Relaxed structures: I4/mmm MoSi2(101) on P21/m V2O5(001)

5 cells of MoSi2(101) on 3 of V2O5(001), with [1-3-1] along [100]; the film is strained by +3.2% and −4.6% in the plane and +0.1% along its normal. The learned potential PET-MAD placed the film on the substrate, for up to three pairs of terminations. DFT then relaxed up to 6 Å on each side of the interface, with the rest of the substrate held and the rest of the film rigid, and the same atoms of each slab alone.

The interface (20 Mo, 90 O, 40 Si and 36 V atoms), relaxed in r2SCAN+rVV10:
186
Lattice="0 6.2482 0 -10.6471 0 0 0 0 46.08" pbc="T T F"
O -7.982 1.88 6.805
O -4.433 1.88 6.805
O -0.884 1.88 6.805
O -7.987 5.883 8.186
O -4.438 5.883 8.186
O -0.889 5.883 8.186
V -7.984 1.484 8.309
V -4.435 1.484 8.309
V -0.886 1.484 8.309
O -9.762 1.509 8.921
O -6.213 1.509 8.921
O -2.664 1.509 8.921
O -7.988 3.382 9.051
O -4.439 3.382 9.051
O -0.889 3.382 9.051
V -7.988 4.907 9.607
V -4.439 4.907 9.607
V -0.89 4.907 9.607
O -9.762 5.21 10.068
O -6.213 5.21 10.068
O -2.664 5.21 10.068
O -7.989 0.82 10.549
O -4.439 0.82 10.549
O -0.89 0.82 10.549
V -9.764 1.134 10.995
V -6.215 1.134 10.995
V -2.665 1.134 10.995
O -9.762 2.663 11.524
O -6.213 2.663 11.524
O -2.664 2.663 11.524
O -7.988 4.529 11.696
O -4.439 4.529 11.696
O -0.89 4.529 11.696
V -9.763 4.567 12.3
V -6.214 4.567 12.3
V -2.665 4.567 12.3
O -9.76 0.152 12.426
O -6.211 0.152 12.426
O -2.662 0.152 12.426
O -7.985 1.953 13.797
O -4.436 1.953 13.797
O -0.887 1.953 13.797
O -9.76 4.147 13.807
O -6.211 4.147 13.807
O -2.662 4.147 13.807
O -7.985 5.948 15.178
O -4.436 5.948 15.178
O -0.887 5.948 15.178
V -7.985 1.554 15.322
V -4.436 1.554 15.322
V -0.887 1.554 15.322
O -9.76 1.559 15.922
O -6.211 1.559 15.922
O -2.662 1.559 15.922
O -7.985 3.425 16.076
O -4.436 3.425 16.076
O -0.887 3.425 16.076
V -7.985 4.974 16.607
V -4.436 4.974 16.607
V -0.887 4.974 16.607
O -9.76 5.287 17.078
O -6.211 5.287 17.078
O -2.662 5.287 17.078
O -7.985 0.85 17.522
O -4.436 0.85 17.522
O -0.887 0.85 17.522
V -9.76 1.163 17.993
V -6.211 1.163 17.993
V -2.662 1.163 17.993
O -9.76 2.712 18.524
O -6.211 2.712 18.524
O -2.662 2.712 18.524
O -7.985 4.577 18.678
O -4.436 4.577 18.678
O -0.887 4.577 18.678
V -9.76 4.583 19.278
V -6.211 4.583 19.278
V -2.662 4.583 19.278
O -9.76 0.189 19.422
O -6.211 0.189 19.422
O -2.662 0.189 19.422
O -7.985 1.99 20.793
O -4.436 1.99 20.793
O -0.887 1.99 20.793
O -9.76 4.184 20.803
O -6.211 4.184 20.803
O -2.662 4.184 20.803
O -4.497 5.986 22.134
O -0.891 5.993 22.195
V -0.875 1.637 22.308
V -7.973 1.665 22.318
V -4.455 1.73 22.328
O -7.918 6 22.297
O -2.675 1.591 22.908
O -9.725 1.57 22.973
O -6.219 1.574 22.98
O -0.867 3.443 23.024
O -7.945 3.458 23.088
O -4.491 3.49 23.055
V -4.461 5.091 23.507
V -7.949 5 23.649
V -0.893 4.99 23.554
O -2.719 5.218 24.108
O -9.752 5.258 24.124
O -6.152 5.254 24.302
O -4.426 0.819 24.535
O -0.894 0.872 24.538
O -7.97 0.815 24.711
V -9.768 1.091 24.94
V -2.657 1.292 24.903
V -6.187 1.126 24.98
O -6.159 2.687 25.53
O -0.89 4.588 25.537
O -9.759 2.641 25.606
O -2.673 2.78 25.571
O -8.008 4.597 25.67
V -9.794 4.401 26.018
O -4.433 4.537 26.058
V -2.662 4.734 26.061
V -6.215 4.426 26.225
O -2.64 0.26 26.333
O -9.882 0.107 26.583
O -6.094 0.209 26.69
O -6.865 3.606 27.791
O -9.929 4.275 27.846
O -2.368 4.556 27.851
Si -9.863 5.991 28.228
Si -5.891 0.363 28.381
Si -1.375 1.516 28.736
Si -7.726 2.656 28.815
Si -3.517 3.875 28.863
Mo -10.111 2.973 29.622
Mo -5.862 4.259 29.627
Mo -8.04 0.481 29.747
Mo -3.746 1.644 29.659
Mo -1.597 5.44 29.668
Si -10.435 0.671 30.625
Si -6.135 1.913 30.588
Si -1.878 3.131 30.63
Si -8.27 4.406 30.622
Si -3.99 5.606 30.618
Si -0.028 4.593 31.511
Si -6.413 5.844 31.537
Si -2.18 0.835 31.561
Si -8.585 2.108 31.586
Si -4.313 3.322 31.558
Mo -4.586 1.02 32.588
Mo -0.339 2.279 32.587
Mo -6.721 3.532 32.575
Mo -2.462 4.764 32.581
Mo -8.855 6.028 32.597
Si -7.006 1.212 33.561
Si -2.753 2.452 33.575
Si -9.137 3.707 33.565
Si -4.876 4.954 33.566
Si -0.618 6.201 33.56
Si -3.058 0.145 34.543
Si -9.447 1.394 34.543
Si -5.188 2.644 34.543
Si -0.929 3.894 34.543
Si -7.317 5.143 34.543
Mo -5.483 0.321 35.51
Mo -1.224 1.571 35.51
Mo -7.612 2.82 35.51
Mo -3.354 4.07 35.51
Mo -9.742 5.32 35.51
Si -7.898 0.504 36.544
Si -3.64 1.753 36.544
Si -10.028 3.003 36.544
Si -5.769 4.253 36.544
Si -1.51 5.502 36.544
Si -10.327 0.689 37.507
Si -6.068 1.939 37.507
Si -1.809 3.189 37.507
Si -8.197 4.438 37.507
Si -3.938 5.688 37.507
Mo -2.074 0.885 38.425
Mo -8.462 2.135 38.425
Mo -4.204 3.384 38.425
Mo -10.592 4.634 38.425
Mo -6.333 5.884 38.425
Si -4.46 1.059 39.32
Si -0.201 2.309 39.32
Si -6.589 3.558 39.32
Si -2.331 4.808 39.32
Si -8.719 6.057 39.32

The strained slab of I4/mmm MoSi2(101) alone (20 Mo and 40 Si atoms), relaxed in r2SCAN+rVV10:
60
Lattice="0 6.2482 0 -10.6471 0 0 0 0 24" pbc="T T F"
Si -5.617 0.306 6.726
Si -1.358 1.556 6.726
Si -7.747 2.805 6.726
Si -3.488 4.055 6.726
Si -9.876 5.305 6.726
Mo -7.999 0.493 7.626
Mo -3.74 1.743 7.626
Mo -10.128 2.993 7.626
Mo -5.869 4.242 7.626
Mo -1.611 5.492 7.626
Si -10.393 0.696 8.54
Si -6.135 1.945 8.54
Si -1.876 3.195 8.539
Si -8.264 4.444 8.54
Si -4.005 5.694 8.54
Si -2.177 0.883 9.494
Si -8.565 2.133 9.494
Si -4.306 3.382 9.494
Si -0.047 4.632 9.494
Si -6.435 5.882 9.494
Mo -4.596 1.062 10.534
Mo -0.337 2.312 10.534
Mo -6.725 3.562 10.534
Mo -2.466 4.811 10.534
Mo -8.854 6.061 10.534
Si -7.011 1.243 11.507
Si -2.752 2.492 11.507
Si -9.141 3.742 11.507
Si -4.882 4.992 11.507
Si -0.623 6.241 11.507
Si -3.066 0.182 12.485
Si -9.454 1.432 12.485
Si -5.196 2.681 12.485
Si -0.937 3.931 12.485
Si -7.325 5.181 12.485
Mo -5.491 0.358 13.452
Mo -1.232 1.608 13.452
Mo -7.62 2.858 13.452
Mo -3.361 4.107 13.452
Mo -9.75 5.357 13.452
Si -7.906 0.541 14.486
Si -3.647 1.791 14.486
Si -10.036 3.04 14.486
Si -5.777 4.29 14.486
Si -1.518 5.54 14.486
Si -10.334 0.727 15.449
Si -6.076 1.976 15.449
Si -1.817 3.226 15.449
Si -8.205 4.475 15.449
Si -3.946 5.725 15.449
Mo -2.082 0.922 16.367
Mo -8.47 2.172 16.367
Mo -4.211 3.422 16.367
Mo -10.6 4.671 16.367
Mo -6.341 5.921 16.367
Si -4.468 1.096 17.263
Si -0.209 2.346 17.263
Si -6.597 3.595 17.263
Si -2.338 4.845 17.263
Si -8.726 6.095 17.263
